Relaxed surfaces of CsSnBr3 (Pnma)

Miller indices refer to the conventional cell with roughly a = 8.2 Å, b = 11.5 Å, c = 8.0 Å. A slab's termination, or an adsorbate's site, needn't be the most stable one. Unless it was free, the lattice is the bulk crystal's, which may come from another functional.

A (100) slab (24 Br, 8 Cs and 8 Sn atoms), relaxed in r2SCAN+rVV10 with the first 18 atoms held:
40
Lattice="8.0012 0 0 0 11.5748 0 0 0 32.7715" pbc="T T F"
Br 4.395 8.681 12.289
Cs 7.894 2.894 12.684
Br 1.645 6.092 13.989
Br 1.645 11.27 13.989
Br 5.646 0.305 14.685
Br 5.646 5.483 14.685
Cs 3.893 8.681 15.99
Sn 0 0 16.386
Br 0.394 2.894 16.385
Sn 0 5.787 16.386
Br 7.607 8.681 16.386
Cs 4.108 2.894 16.782
Br 2.355 6.092 18.086
Br 2.355 11.27 18.086
Br 6.356 0.305 18.783
Br 6.356 5.483 18.783
Cs 0.107 8.681 20.087
Br 3.606 2.894 20.483
Sn 0.103 5.581 8.283
Br 0.383 2.995 8.38
Cs 4.136 2.777 8.953
Br 2.275 6.114 9.714
Br 2.302 11.409 9.923
Br 6.475 5.603 10.416
Br 6.297 0.364 10.506
Cs 0.113 8.959 11.799
Sn 4.025 11.509 12.056
Br 3.577 2.972 12.498
Sn 3.946 5.765 12.463
Br 4.424 8.759 20.274
Sn 4.055 11.553 20.308
Sn 3.976 5.722 20.715
Cs 7.888 3.171 20.973
Br 1.704 6.151 22.265
Br 1.527 11.391 22.355
Br 5.699 5.621 22.849
Br 5.726 0.326 23.057
Cs 3.865 8.564 23.819
Br 7.618 8.782 24.391
Sn 7.898 11.368 24.488

A (010) slab (12 Br, 4 Cs and 4 Sn atoms), relaxed in r2SCAN+rVV10:
20
Lattice="8.0012 0 0 0 8.1952 0 0 0 27.9548" pbc="T T F"
Sn 7.684 0.135 8.195
Br 6.185 2.221 8.749
Br 5.864 6.512 8.749
Br 0.651 0.025 10.719
Cs 4.219 0.417 11.245
Br 3.625 4.107 11.247
Cs 7.843 4.502 11.179
Br 6.326 2.409 13.693
Br 5.661 6.436 13.714
Sn 3.957 4.098 13.916
Sn 7.958 0 14.039
Br 1.66 5.856 14.241
Br 2.326 1.689 14.262
Cs 0.218 3.68 16.71
Br 7.626 8.186 16.708
Cs 3.842 7.791 16.776
Br 4.651 4.073 17.236
Br 2.185 1.876 19.205
Br 1.864 5.781 19.206
Sn 3.683 3.962 19.759

A (101) slab (24 Br, 8 Cs and 8 Sn atoms), relaxed in r2SCAN+rVV10 with the first 20 atoms held:
40
Lattice="11.4534 0 0 0 11.5748 0 0 0 25.8185" pbc="T T F"
Br 8.863 0.305 10.909
Br 8.863 5.483 10.909
Br 0.55 2.894 11.124
Br 6.276 8.681 11.124
Sn 0.274 0 11.406
Sn 6.001 0 11.406
Sn 0.274 5.787 11.406
Sn 6.001 5.787 11.406
Br 5.726 2.894 11.689
Br 11.452 8.681 11.688
Br 3.139 6.092 11.903
Br 3.139 11.27 11.903
Cs 8.724 2.894 13.915
Cs 2.848 2.894 14.068
Br 11.299 0.305 14.279
Br 11.299 5.483 14.279
Br 6.567 6.092 14.258
Br 6.567 11.27 14.258
Cs 3.565 8.681 14.469
Cs 9.141 8.681 14.622
Br 5.624 0.218 8.56
Br 5.624 5.569 8.56
Br 0.626 6.082 8.592
Br 0.626 11.28 8.592
Cs 8.191 2.894 8.668
Cs 3.18 2.894 8.913
Cs 9.211 8.681 8.978
Cs 3.142 8.681 9.241
Br 3.169 0.142 16.235
Br 3.169 5.645 16.235
Br 6.096 2.894 16.279
Br 0.643 8.681 16.495
Br 0.373 2.894 16.945
Sn 0.531 0.037 16.965
Sn 6.249 0.036 17.006
Sn 0.531 5.75 16.965
Sn 6.249 5.751 17.006
Br 6.107 8.681 17.035
Br 8.927 5.83 17.223
Br 8.927 11.532 17.223

A (111) slab (36 Br, 12 Cs and 12 Sn atoms), relaxed in r2SCAN+rVV10 with the first 22 atoms held:
60
Lattice="11.4534 0 0 5.5895 12.9132 0 0 0 31.0553" pbc="T T F"
Br 5.588 5.118 12.602
Br 14.453 8.331 13.322
Br 5.435 1.102 13.507
Sn 5.864 7.837 13.632
Sn 11.591 7.837 13.632
Br 12.156 1.658 13.758
Br 8.728 7.343 13.943
Br 6.14 10.555 14.663
Cs 9.154 3.885 15.095
Cs 3.278 3.817 15.232
Br 11.316 10.305 15.169
Br 8.863 0.059 15.617
Br 12.156 6.299 16.054
Sn 0.274 0.111 16.198
Sn 6.001 0.111 16.198
Br 5.435 6.836 16.343
Br 3.139 0.164 16.779
Br 6.276 2.83 17.228
Cs 14.314 9.318 17.164
Cs 8.437 9.25 17.302
Br 11.452 2.58 17.734
Br 8.863 5.792 18.453
Br 8.369 11.058 8.385
Sn 5.757 10.486 8.504
Sn 11.474 10.348 8.572
Br 11.41 4.618 8.704
Br 6.003 4.62 8.751
Br 14.067 9.776 9.183
Br 11.629 12.786 9.568
Br 16.742 12.616 10.008
Cs 3.052 6.311 10.076
Cs 8.719 6.301 10.359
Br 3.07 2.695 10.633
Br 6.116 8.865 10.672
Sn 5.841 2.891 10.808
Sn 11.562 2.91 10.791
Br 10.782 9.297 10.989
Br 8.811 2.891 11.598
Cs 8.4 12.051 11.987
Cs 13.956 11.904 12.237
Br 11.884 5.181 12.418
Sn 6.012 5.401 18.937
Sn 11.716 5.365 18.925
Br 5.227 11.563 18.879
Br 3.136 4.903 19.011
Br 12.269 11.921 19.111
Br 11.922 8.091 19.759
Br 5.79 7.991 20.032
Cs 3.733 1.526 20.095
Cs 8.939 1.811 20.272
Br 8.723 10.838 20.541
Sn 6.075 11.064 21.391
Br 6.336 4.403 21.528
Br 11.377 4.67 21.629
Sn 11.844 10.94 21.606
Cs 8.887 7.252 21.713
Br 0.636 0.751 21.902
Cs 3.044 6.785 21.997
Br 14.489 10.513 22.087
Br 6.248 0.507 22.555

A (120) slab (36 Br, 12 Cs and 12 Sn atoms), relaxed in r2SCAN+rVV10 with the first 22 atoms held:
60
Lattice="8.0012 0 0 0 20.0653 0 0 0 30.4663" pbc="T T F"
Br 6.356 8.828 12.822
Br 2.355 7.907 12.917
Br 6.356 18.509 13.319
Cs 3.893 4.701 13.823
Sn 4.001 0.009 14.051
Br 7.607 5.025 14.052
Sn 4.001 10.041 14.051
Br 0.394 15.057 14.051
Cs 4.108 15.381 14.28
Br 1.645 1.573 14.783
Br 5.646 12.175 15.185
Br 1.645 11.254 15.281
Br 5.646 1.791 15.683
Cs 0.107 8.048 16.186
Sn 0 3.356 16.415
Br 4.395 8.373 16.415
Sn 0 13.388 16.415
Br 3.606 18.404 16.415
Cs 7.894 18.728 16.644
Br 2.355 4.92 17.147
Br 6.356 15.522 17.549
Br 2.355 14.602 17.645
Br 2.115 1.202 8.433
Br 6.117 11.557 8.773
Sn 3.793 3.143 9.16
Sn 4.089 13.226 9.223
Br 0.334 8.537 9.418
Br 7.597 18.552 9.414
Cs 3.929 18.269 9.49
Cs 4.103 8.611 9.763
Br 1.747 15.235 9.946
Br 1.901 4.482 10.499
Br 5.641 5.493 10.503
Br 5.564 14.959 10.688
Br 4.461 1.705 11.385
Sn 0.011 16.779 11.431
Sn 7.936 6.823 11.45
Br 3.444 11.873 11.488
Cs 0.116 1.421 11.552
Cs 7.818 12.078 11.905
Br 2.185 18.291 12.552
Br 6.186 5.138 17.914
Cs 3.818 11.352 18.561
Cs 4.117 1.943 18.915
Sn 4.011 6.651 19.036
Br 7.445 11.557 18.978
Sn 3.935 16.607 19.016
Br 0.461 1.66 19.081
Br 1.563 8.47 19.779
Br 1.64 17.936 19.963
Br 5.902 18.948 19.968
Br 5.748 8.195 20.521
Cs 0.103 14.819 20.703
Cs 7.929 5.161 20.976
Br 4.335 14.893 21.048
Br 3.596 4.878 21.053
Sn 0.089 10.204 21.243
Sn 7.794 0.221 21.306
Br 2.117 11.873 21.693
Br 6.116 2.162 22.033

A (110) slab (24 Br, 8 Cs and 8 Sn atoms), relaxed in r2SCAN+rVV10 with the first 12 atoms held:
40
Lattice="8.0012 0 0 0 14.1822 0 0 0 30.4036" pbc="T T F"
Sn 4.001 2.38 13.53
Sn 0 9.471 13.53
Br 1.645 3.611 14.741
Cs 3.893 6.88 14.878
Br 2.355 10.205 15.094
Br 3.606 0.018 15.201
Br 7.607 7.11 15.202
Br 6.356 11.105 15.31
Cs 7.894 0.247 15.525
Br 5.646 3.516 15.662
Sn 0 4.748 16.874
Sn 4.001 11.839 16.874
Br 2.094 5.505 8.643
Br 7.503 2.407 8.707
Cs 3.871 2.365 8.763
Br 5.287 13.261 9.075
Sn 3.834 7.015 10.03
Sn 7.651 14.166 9.993
Cs 0.14 4.517 11.617
Br 4.462 4.844 11.591
Br 2.246 1.226 11.68
Br 1.916 7.761 11.736
Br 0.273 11.816 12.037
Br 5.664 8.636 12.131
Br 6.386 1.095 12.189
Cs 4.112 11.977 12.287
Cs 0.112 9.333 18.117
Br 2.386 6.033 18.215
Br 1.664 12.674 18.273
Br 4.274 9.494 18.366
Br 6.246 5.901 18.723
Br 5.917 13.549 18.668
Br 0.462 2.284 18.813
Cs 4.14 2.611 18.786
Sn 7.834 0.112 20.374
Sn 3.65 7.144 20.411
Br 1.286 8.049 21.328
Cs 7.871 4.762 21.64
Br 3.503 4.72 21.696
Br 6.095 1.623 21.76
